Relaxed structures: Fm-3m TiC(100) on Fm-3m NdSb(100)

2 cells of TiC(100) on 1 of NdSb(100), with [010] along [011]; the film is strained by +4.4% and +4.4% in the plane and −1.8% along its normal. The learned potential PET-MAD placed the film on the substrate, for up to three pairs of terminations. DFT then relaxed up to 6 Å on each side of the interface, with the rest of the substrate held and the rest of the film rigid, and the same atoms of each slab alone.

The interface (12 C, 4 Nd, 4 Sb and 12 Ti atoms), relaxed in r2SCAN+rVV10:
32
Lattice="4.5158 0 0 0 4.5158 0 0 0 38.4" pbc="T T F"
Sb 4.513 0.017 7.683
Nd 2.258 2.276 7.838
Nd 0 0.011 10.998
Sb 2.254 2.27 11.014
Nd 2.25 2.256 14.161
Sb 4.509 4.515 14.207
Nd 4.497 4.484 17.369
Sb 2.239 2.225 17.801
C 4.496 4.479 19.919
C 2.238 2.221 20.042
Ti 4.496 2.22 20.121
Ti 2.238 4.478 20.121
C 4.496 2.22 22.118
C 2.238 4.478 22.118
Ti 2.238 2.22 22.165
Ti 4.496 4.478 22.179
C 4.495 4.478 24.24
C 2.237 2.22 24.25
Ti 4.496 2.219 24.275
Ti 2.238 4.478 24.275
Ti 2.236 2.22 26.378
C 4.497 2.218 26.385
C 2.239 4.476 26.385
Ti 4.494 4.478 26.378
C 2.236 2.218 28.504
Ti 4.496 2.22 28.494
Ti 2.238 4.478 28.494
C 4.494 4.476 28.504
Ti 2.238 2.218 30.538
Ti 4.496 4.476 30.538
C 4.496 2.219 30.626
C 2.238 4.477 30.626

The strained slab of Fm-3m TiC(100) alone (12 C and 12 Ti atoms), relaxed in r2SCAN+rVV10:
24
Lattice="4.5158 0 0 0 4.5158 0 0 0 24" pbc="T T F"
C 2.234 2.208 6.703
C 4.492 4.466 6.703
Ti 4.492 2.208 6.789
Ti 2.234 4.466 6.789
Ti 2.234 2.208 8.827
C 4.492 2.208 8.811
C 2.234 4.466 8.811
Ti 4.492 4.466 8.827
C 2.234 2.208 10.931
Ti 4.492 2.208 10.942
Ti 2.234 4.466 10.942
C 4.492 4.466 10.931
Ti 2.233 2.209 13.061
C 4.495 2.207 13.068
C 2.237 4.465 13.068
Ti 4.491 4.467 13.061
C 2.233 2.207 15.186
Ti 4.493 2.209 15.177
Ti 2.235 4.467 15.177
C 4.491 4.465 15.186
Ti 2.235 2.207 17.221
Ti 4.493 4.465 17.221
C 4.493 2.208 17.309
C 2.236 4.466 17.309
